Relaxed structures: C2/c NdNbO4(010) on P21/m HfSe3(101)

3 cells of NdNbO4(010) on 2 of HfSe3(101), with [100] along [010]; the film is strained by +4.6% and −2.8% in the plane and −1.4% along its normal. The learned potential PET-MAD placed the film on the substrate, for up to three pairs of terminations. DFT then relaxed up to 6 Å on each side of the interface, with the rest of the substrate held and the rest of the film rigid, and the same atoms of each slab alone.

The interface (20 Hf, 24 Nb, 24 Nd, 96 O and 60 Se atoms), relaxed in r2SCAN+rVV10:
224
Lattice="-7.4461 0 0 -3.723 -11.5024 0 0 0 57.6" pbc="T T F"
Se -6.513 -5.861 6.65
Se -2.79 -5.861 6.65
Se -8.375 -2.934 6.913
Se -4.652 -2.934 6.913
Se -8.38 -11.022 7.85
Se -4.657 -11.022 7.85
Hf -6.517 -1.544 8.186
Hf -2.794 -1.544 8.186
Se -6.517 -7.288 8.529
Se -2.794 -7.288 8.529
Hf -8.377 -5.285 8.55
Hf -4.654 -5.285 8.55
Se -6.516 -3.731 9.785
Se -2.793 -3.731 9.785
Se -4.649 -0.605 9.947
Se -0.926 -0.605 9.947
Se -10.239 -9.045 11.137
Se -6.516 -9.045 11.137
Se -8.376 -6.079 11.362
Se -4.653 -6.079 11.362
Hf -6.515 -4.465 12.506
Hf -2.792 -4.465 12.506
Se -4.654 -2.459 12.483
Se -0.931 -2.459 12.483
Se -10.238 -10.429 13.039
Se -6.515 -10.429 13.039
Hf -8.377 -8.422 13.017
Hf -4.654 -8.422 13.017
Se -6.515 -6.813 14.146
Se -2.792 -6.813 14.146
Se -8.377 -3.843 14.4
Se -4.654 -3.843 14.4
Se -6.515 -0.631 15.523
Se -2.792 -0.631 15.523
Se -8.377 -9.164 15.777
Se -4.654 -9.164 15.777
Hf -6.515 -7.554 16.907
Hf -2.792 -7.554 16.907
Se -8.377 -5.547 16.884
Se -4.654 -5.547 16.884
Se -6.515 -2.015 17.44
Se -2.792 -2.015 17.44
Hf -4.654 -0.009 17.418
Hf -0.931 -0.009 17.418
Se -10.238 -9.901 18.547
Se -6.515 -9.901 18.547
Se -8.377 -6.932 18.801
Se -4.654 -6.932 18.801
Se -6.515 -3.719 19.924
Se -2.792 -3.719 19.924
Se -4.654 -0.75 20.178
Se -0.931 -0.75 20.178
Hf -10.238 -10.642 21.308
Hf -6.515 -10.642 21.308
Se -8.377 -8.636 21.285
Se -4.654 -8.636 21.285
Se -6.515 -5.104 21.841
Se -2.792 -5.104 21.841
Hf -8.377 -3.097 21.819
Hf -4.654 -3.097 21.819
Se -6.519 -1.507 22.939
Se -2.787 -1.516 22.939
Se -8.383 -9.965 23.221
Se -4.655 -9.971 23.219
Se -8.366 -3.921 24.685
Se -4.667 -3.914 24.655
Se -2.81 -6.854 24.871
Se -6.546 -7.056 25.054
Se -4.61 -0.242 25.482
Se -0.946 -0.236 25.531
Hf -6.513 -2.224 25.659
Hf -2.798 -2.227 25.69
Se -2.755 -8.276 26.75
Hf -8.434 -6.155 26.793
Hf -4.616 -6.214 26.787
Se -6.505 -8.246 27.094
Se -2.829 -4.329 27.526
Se -4.74 -1.375 27.533
Se -6.497 -4.567 27.637
Se -0.865 -1.402 27.573
O -4.296 -6.641 29.03
O -8.746 -6.504 29.031
O -8.051 -10.282 29.299
O -5.071 -10.084 29.285
O -8.081 -2.877 29.499
O -5.12 -2.689 29.511
Nd -10.29 -10.456 30.112
Nd -6.536 -6.538 30.113
Nb -2.803 -6.553 30.157
Nd -2.87 -2.75 30.196
Nb -6.547 -10.332 30.32
Nb -6.605 -2.791 30.541
O -10.057 -8.255 30.955
O -3.054 -4.92 31.099
O -2.625 -0.581 31.11
O -6.709 -8.646 31.248
O -6.428 -4.535 31.344
O -6.756 -1.008 31.268
O -4.865 -6.847 31.883
O -8.293 -6.328 31.878
O -8.664 -10.668 31.98
O -4.465 -10.113 31.982
O -1.181 -3.04 32.065
O -4.527 -2.481 32.069
Nb -4.786 -8.48 32.855
Nb -8.388 -4.714 32.9
Nb -4.779 -0.808 32.919
Nd -8.474 -8.489 32.96
Nd -4.683 -4.704 33.024
Nd -1.034 -0.804 33.012
O -6.271 -8.804 33.934
O -3.239 -8.155 33.855
O -2.483 -5.018 33.908
O -3.238 -0.5 33.921
O -6.912 -4.408 33.986
O -6.275 -1.134 33.971
O -4.363 -10.658 34.839
O -8.835 -10.192 34.838
O -8.086 -6.824 34.839
O -5.112 -6.358 34.838
O -4.363 -2.99 34.839
O -1.389 -2.524 34.838
Nd -6.6 -10.426 35.758
Nd -2.877 -6.592 35.758
Nd -6.6 -2.757 35.758
Nb -10.322 -10.424 35.934
Nb -6.599 -6.59 35.934
Nb -2.876 -2.756 35.934
O -2.99 -8.734 36.821
O -6.486 -8.282 36.819
O -6.713 -4.9 36.821
O -2.763 -4.448 36.819
O -2.99 -1.065 36.821
O -6.486 -0.614 36.819
O -4.852 -10.652 37.541
O -8.35 -10.198 37.539
O -8.575 -6.818 37.541
O -4.627 -6.364 37.539
O -4.852 -2.983 37.541
O -0.903 -2.53 37.539
Nb -8.463 -8.508 38.429
Nb -4.74 -4.674 38.429
Nb -1.016 -0.84 38.429
Nd -4.738 -8.507 38.603
Nd -8.461 -4.673 38.603
Nd -4.738 -0.839 38.603
O -9.951 -8.744 39.521
O -6.973 -8.273 39.521
O -6.228 -4.91 39.521
O -3.25 -4.439 39.521
O -2.505 -1.076 39.521
O -6.973 -0.605 39.521
O -8.086 -10.658 40.405
O -5.112 -10.192 40.405
O -4.363 -6.824 40.405
O -8.835 -6.358 40.405
O -8.086 -2.99 40.405
O -5.112 -2.524 40.405
Nd -10.323 -10.426 41.325
Nd -6.6 -6.592 41.325
Nd -2.877 -2.757 41.325
Nb -6.599 -10.424 41.5
Nb -2.876 -6.59 41.5
Nb -6.599 -2.756 41.5
O -6.713 -8.734 42.388
O -2.763 -8.282 42.385
O -2.99 -4.9 42.388
O -6.486 -4.448 42.385
O -6.713 -1.065 42.388
O -2.763 -0.614 42.385
O -8.575 -10.652 43.108
O -4.627 -10.198 43.105
O -4.852 -6.818 43.108
O -8.35 -6.364 43.105
O -1.129 -2.983 43.108
O -4.627 -2.53 43.105
Nb -4.74 -8.508 43.995
Nb -8.463 -4.674 43.995
Nb -4.74 -0.84 43.995
Nd -8.461 -8.507 44.17
Nd -4.738 -4.673 44.17
Nd -1.015 -0.839 44.17
O -6.228 -8.744 45.087
O -3.25 -8.273 45.088
O -2.505 -4.91 45.087
O -6.973 -4.439 45.088
O -6.228 -1.076 45.087
O -3.25 -0.605 45.088
O -4.356 -10.746 46.097
O -8.849 -10.107 46.093
O -8.079 -6.912 46.097
O -5.126 -6.273 46.093
O -4.356 -3.078 46.097
O -1.403 -2.439 46.093
Nd -6.604 -10.427 46.998
Nd -2.881 -6.593 46.998
Nd -6.604 -2.759 46.998
Nb -10.324 -10.427 47.175
Nb -6.601 -6.593 47.175
Nb -2.878 -2.759 47.175
O -3.095 -8.771 48.065
O -6.399 -8.253 48.06
O -6.818 -4.937 48.065
O -2.675 -4.419 48.06
O -3.095 -1.103 48.065
O -6.399 -0.585 48.06
O -4.919 -10.633 48.881
O -8.311 -10.225 48.867
O -8.642 -6.799 48.881
O -4.588 -6.391 48.867
O -4.919 -2.965 48.881
O -0.865 -2.557 48.867
Nb -8.482 -8.515 49.728
Nb -4.759 -4.681 49.728
Nb -1.035 -0.847 49.728
Nd -4.754 -8.512 49.919
Nd -8.477 -4.678 49.919
Nd -4.754 -0.844 49.919
O -9.953 -8.619 50.798
O -7.007 -8.426 50.795
O -6.23 -4.785 50.798
O -3.284 -4.592 50.795
O -2.507 -0.951 50.798
O -7.007 -0.758 50.795

The strained slab of C2/c NdNbO4(010) alone (24 Nb, 24 Nd and 96 O atoms), relaxed in r2SCAN+rVV10:
144
Lattice="-7.4461 0 0 -3.723 -11.5024 0 0 0 35.84" pbc="T T F"
O -8.1 -10.548 7.212
O -5.117 -10.335 7.213
O -4.382 -6.713 7.21
O -8.844 -6.501 7.214
O -8.104 -2.88 7.211
O -5.12 -2.666 7.213
Nd -10.331 -10.435 8.125
Nd -6.612 -6.6 8.125
Nd -2.888 -2.766 8.125
Nb -6.609 -10.437 8.252
Nb -2.892 -6.603 8.252
Nb -6.613 -2.768 8.252
O -6.811 -8.71 9.095
O -10.136 -8.325 9.106
O -3.089 -4.876 9.094
O -6.413 -4.49 9.106
O -6.812 -1.042 9.095
O -2.689 -0.656 9.106
O -8.675 -10.708 9.939
O -4.54 -10.162 9.938
O -4.95 -6.873 9.938
O -8.262 -6.327 9.94
O -1.228 -3.04 9.938
O -4.539 -2.493 9.94
Nd -8.463 -8.516 10.943
Nb -4.737 -8.516 10.85
Nb -8.46 -4.682 10.851
Nd -4.74 -4.682 10.943
Nb -4.737 -0.848 10.852
Nd -1.017 -0.848 10.943
O -6.257 -8.832 11.876
O -3.22 -8.198 11.881
O -2.534 -4.998 11.877
O -6.943 -4.364 11.882
O -6.257 -1.164 11.877
O -3.22 -0.529 11.882
O -4.362 -10.663 12.797
O -8.835 -10.197 12.796
O -8.085 -6.829 12.797
O -5.112 -6.363 12.796
O -4.362 -2.995 12.797
O -1.389 -2.529 12.796
Nd -6.599 -10.431 13.716
Nd -2.876 -6.597 13.716
Nd -6.599 -2.763 13.716
Nb -10.321 -10.43 13.892
Nb -6.598 -6.596 13.892
Nb -2.875 -2.762 13.892
O -2.989 -8.739 14.779
O -6.486 -8.288 14.777
O -6.712 -4.905 14.779
O -2.763 -4.453 14.777
O -2.989 -1.071 14.779
O -6.486 -0.619 14.777
O -4.851 -10.657 15.499
O -8.349 -10.204 15.497
O -8.574 -6.823 15.499
O -4.626 -6.369 15.497
O -4.851 -2.989 15.499
O -0.903 -2.535 15.497
Nb -8.462 -8.514 16.387
Nb -4.739 -4.679 16.387
Nb -1.016 -0.845 16.387
Nd -4.737 -8.512 16.561
Nd -8.46 -4.678 16.561
Nd -4.737 -0.844 16.561
O -9.95 -8.75 17.479
O -6.972 -8.279 17.479
O -6.227 -4.915 17.479
O -3.249 -4.444 17.479
O -2.504 -1.081 17.479
O -6.972 -0.61 17.479
O -8.085 -10.663 18.363
O -5.112 -10.197 18.363
O -4.362 -6.829 18.363
O -8.835 -6.363 18.363
O -8.085 -2.995 18.363
O -5.112 -2.529 18.363
Nd -10.322 -10.431 19.283
Nd -6.599 -6.597 19.283
Nd -2.876 -2.763 19.283
Nb -6.598 -10.43 19.458
Nb -2.875 -6.596 19.458
Nb -6.598 -2.762 19.458
O -6.712 -8.739 20.346
O -2.763 -8.288 20.343
O -2.989 -4.905 20.346
O -6.486 -4.453 20.343
O -6.712 -1.071 20.346
O -2.763 -0.619 20.343
O -8.574 -10.657 21.066
O -4.626 -10.204 21.063
O -4.851 -6.823 21.066
O -8.349 -6.369 21.063
O -1.128 -2.989 21.066
O -4.626 -2.535 21.063
Nb -4.739 -8.514 21.953
Nb -8.462 -4.679 21.953
Nb -4.739 -0.845 21.953
Nd -8.461 -8.512 22.128
Nd -4.737 -4.678 22.128
Nd -1.014 -0.844 22.128
O -6.227 -8.75 23.046
O -3.249 -8.279 23.046
O -2.504 -4.915 23.046
O -6.972 -4.444 23.046
O -6.227 -1.081 23.046
O -3.249 -0.61 23.046
O -4.355 -10.752 24.056
O -8.848 -10.113 24.051
O -8.078 -6.917 24.056
O -5.126 -6.279 24.051
O -4.355 -3.083 24.056
O -1.402 -2.445 24.051
Nd -6.603 -10.433 24.956
Nd -2.88 -6.598 24.956
Nd -6.603 -2.764 24.956
Nb -10.323 -10.432 25.133
Nb -6.6 -6.598 25.133
Nb -2.877 -2.764 25.133
O -3.094 -8.776 26.023
O -6.398 -8.258 26.018
O -6.817 -4.942 26.023
O -2.675 -4.424 26.018
O -3.094 -1.108 26.023
O -6.398 -0.59 26.018
O -4.918 -10.639 26.839
O -8.31 -10.23 26.825
O -8.641 -6.805 26.839
O -4.588 -6.396 26.825
O -4.918 -2.97 26.839
O -0.864 -2.562 26.825
Nb -8.481 -8.521 27.686
Nb -4.758 -4.687 27.686
Nb -1.035 -0.853 27.686
Nd -4.754 -8.517 27.877
Nd -8.477 -4.683 27.877
Nd -4.754 -0.849 27.877
O -9.953 -8.624 28.756
O -7.006 -8.432 28.753
O -6.23 -4.79 28.756
O -3.283 -4.598 28.753
O -2.506 -0.956 28.756
O -7.006 -0.763 28.753

The interface (20 Hf, 24 Nb, 24 Nd, 96 O and 60 Se atoms), relaxed in r2SCAN+rVV10:
224
Lattice="-7.4461 0 0 -3.723 -11.5024 0 0 0 64" pbc="T T F"
Se -6.515 -5.415 7.718
Se -2.792 -5.415 7.718
Se -6.517 -7.165 9.314
Se -2.794 -7.165 9.314
Hf -8.378 -5.199 9.739
Hf -4.655 -5.199 9.739
Se -6.517 -3.557 10.68
Se -2.794 -3.557 10.68
Se -10.242 -8.999 11.981
Se -6.519 -8.999 11.981
Se -8.379 -6.076 12.3
Se -4.656 -6.076 12.3
Hf -6.519 -4.417 13.387
Hf -2.796 -4.417 13.387
Se -4.661 -2.428 13.394
Se -0.938 -2.428 13.394
Se -10.235 -10.437 13.843
Se -6.512 -10.437 13.843
Hf -8.379 -8.426 13.891
Hf -4.656 -8.426 13.891
Se -6.515 -6.813 15.024
Se -2.792 -6.813 15.024
Se -8.377 -3.843 15.278
Se -4.654 -3.843 15.278
Se -6.515 -0.631 16.401
Se -2.792 -0.631 16.401
Se -8.377 -9.164 16.655
Se -4.654 -9.164 16.655
Hf -6.515 -7.554 17.784
Hf -2.792 -7.554 17.784
Se -8.377 -5.547 17.762
Se -4.654 -5.547 17.762
Se -6.515 -2.015 18.318
Se -2.792 -2.015 18.318
Hf -4.654 -0.009 18.296
Hf -0.931 -0.009 18.296
Se -10.238 -9.901 19.425
Se -6.515 -9.901 19.425
Se -8.377 -6.932 19.679
Se -4.654 -6.932 19.679
Se -6.515 -3.719 20.802
Se -2.792 -3.719 20.802
Se -4.654 -0.75 21.056
Se -0.931 -0.75 21.056
Hf -10.238 -10.642 22.185
Hf -6.515 -10.642 22.185
Se -8.377 -8.636 22.163
Se -4.654 -8.636 22.163
Se -6.515 -5.104 22.719
Se -2.792 -5.104 22.719
Hf -8.377 -3.097 22.697
Hf -4.654 -3.097 22.697
Se -6.515 -1.487 23.826
Se -2.792 -1.487 23.826
Se -8.377 -10.02 24.08
Se -4.654 -10.02 24.08
Se -6.515 -6.808 25.203
Se -2.792 -6.808 25.203
Se -8.377 -3.838 25.457
Se -4.654 -3.838 25.457
Hf -6.516 -2.22 26.587
Hf -2.792 -2.22 26.587
Se -0.934 -0.216 26.61
Se -4.656 -0.213 26.664
Se -6.533 -8.205 27.106
Se -2.793 -8.205 27.106
Hf -8.383 -6.216 27.107
Hf -4.66 -6.227 27.091
Se -6.514 -4.563 28.186
Se -2.808 -4.564 28.184
Se -4.652 -1.681 28.512
Se -0.928 -1.627 28.5
Se -4.668 -7.093 29.748
Se -8.388 -7.131 29.832
Hf -6.524 -5.464 30.724
Hf -2.776 -5.469 30.722
Se -8.427 -3.481 31.085
Se -4.71 -3.55 31.37
Se -4.614 -5.49 32.715
Se -8.351 -5.165 32.763
O -6.487 -10.98 34.633
O -3.496 -10.795 34.633
O -2.805 -7.266 34.619
O -7.286 -7.038 34.634
O -6.418 -3.228 34.648
O -3.45 -3.024 34.624
Nd -8.714 -10.921 35.549
Nd -1.228 -3.253 35.51
Nd -5.036 -7.068 35.567
Nb -4.99 -10.906 35.672
Nb -8.787 -7.11 35.691
Nb -4.92 -3.208 35.681
O -5.181 -9.186 36.543
O -8.541 -8.818 36.546
O -8.947 -5.368 36.493
O -4.775 -4.954 36.502
O -1.065 -1.134 36.498
O -5.152 -1.509 36.576
O -3.316 -7.346 37.338
O -2.938 -2.976 37.34
O -7.052 -11.177 37.354
O -10.385 -10.65 37.359
O -6.661 -6.799 37.358
O -7.083 -3.531 37.36
Nb -3.145 -9.001 38.259
Nb -6.869 -5.16 38.281
Nb -3.161 -1.332 38.255
Nd -6.865 -9.002 38.368
Nd -3.14 -5.156 38.355
Nd -6.876 -1.333 38.361
O -4.658 -9.31 39.297
O -9.078 -8.686 39.296
O -8.393 -5.485 39.296
O -5.343 -4.846 39.295
O -4.666 -1.647 39.303
O -1.638 -1.016 39.283
O -10.22 -11.15 40.205
O -7.246 -10.684 40.205
O -6.497 -7.316 40.205
O -3.523 -6.85 40.205
O -2.774 -3.482 40.205
O -7.246 -3.016 40.205
Nd -5.011 -10.918 41.125
Nd -8.734 -7.084 41.125
Nd -5.011 -3.25 41.125
Nb -8.733 -10.917 41.3
Nb -5.01 -7.083 41.3
Nb -1.287 -3.248 41.3
O -8.846 -9.226 42.187
O -4.897 -8.774 42.185
O -5.123 -5.392 42.187
O -8.62 -4.94 42.185
O -1.4 -1.558 42.187
O -4.897 -1.106 42.185
O -10.708 -11.144 42.908
O -6.76 -10.69 42.905
O -6.985 -7.31 42.908
O -3.037 -6.856 42.905
O -3.262 -3.476 42.908
O -6.76 -3.022 42.905
Nb -6.873 -9.001 43.795
Nb -3.15 -5.166 43.795
Nb -6.873 -1.332 43.795
Nd -3.149 -8.999 43.969
Nd -6.872 -5.165 43.969
Nd -3.149 -1.331 43.969
O -8.361 -9.236 44.887
O -5.384 -8.765 44.888
O -4.638 -5.402 44.887
O -1.661 -4.931 44.888
O -0.915 -1.568 44.887
O -5.384 -1.097 44.888
O -6.497 -11.15 45.772
O -3.523 -10.684 45.771
O -2.774 -7.316 45.772
O -7.246 -6.85 45.771
O -6.497 -3.482 45.772
O -3.523 -3.016 45.771
Nd -8.734 -10.918 46.691
Nd -5.011 -7.084 46.691
Nd -1.288 -3.25 46.691
Nb -5.01 -10.917 46.867
Nb -8.733 -7.083 46.867
Nb -5.01 -3.248 46.867
O -5.123 -9.226 47.754
O -8.62 -8.774 47.752
O -8.846 -5.392 47.754
O -4.897 -4.94 47.752
O -5.123 -1.558 47.754
O -1.174 -1.106 47.752
O -6.985 -11.144 48.474
O -10.483 -10.69 48.471
O -3.262 -7.31 48.474
O -6.76 -6.856 48.471
O -6.985 -3.476 48.474
O -3.037 -3.022 48.471
Nb -3.15 -9.001 49.361
Nb -6.873 -5.166 49.361
Nb -3.15 -1.332 49.361
Nd -6.872 -8.999 49.536
Nd -3.149 -5.165 49.536
Nd -6.872 -1.331 49.536
O -4.638 -9.236 50.454
O -9.107 -8.765 50.454
O -8.361 -5.402 50.454
O -5.384 -4.931 50.454
O -4.638 -1.568 50.454
O -1.661 -1.097 50.454
O -10.213 -11.238 51.464
O -7.26 -10.6 51.459
O -6.49 -7.404 51.464
O -3.537 -6.766 51.459
O -2.767 -3.57 51.464
O -7.26 -2.931 51.459
Nd -5.015 -10.919 52.364
Nd -8.738 -7.085 52.364
Nd -5.015 -3.251 52.364
Nb -8.734 -10.919 52.541
Nb -5.011 -7.085 52.541
Nb -1.288 -3.251 52.541
O -8.952 -9.263 53.431
O -4.809 -8.745 53.427
O -5.229 -5.429 53.431
O -8.532 -4.911 53.427
O -1.506 -1.595 53.431
O -4.809 -1.077 53.427
O -10.775 -11.126 54.247
O -6.722 -10.717 54.233
O -7.052 -7.291 54.247
O -2.999 -6.883 54.233
O -3.329 -3.457 54.247
O -6.722 -3.049 54.233
Nb -6.892 -9.008 55.094
Nb -3.169 -5.174 55.094
Nb -6.892 -1.339 55.094
Nd -3.165 -9.004 55.285
Nd -6.888 -5.17 55.285
Nd -3.165 -1.336 55.285
O -8.364 -9.111 56.164
O -5.418 -8.918 56.162
O -4.641 -5.277 56.164
O -1.695 -5.084 56.162
O -0.918 -1.443 56.164
O -5.418 -1.25 56.162
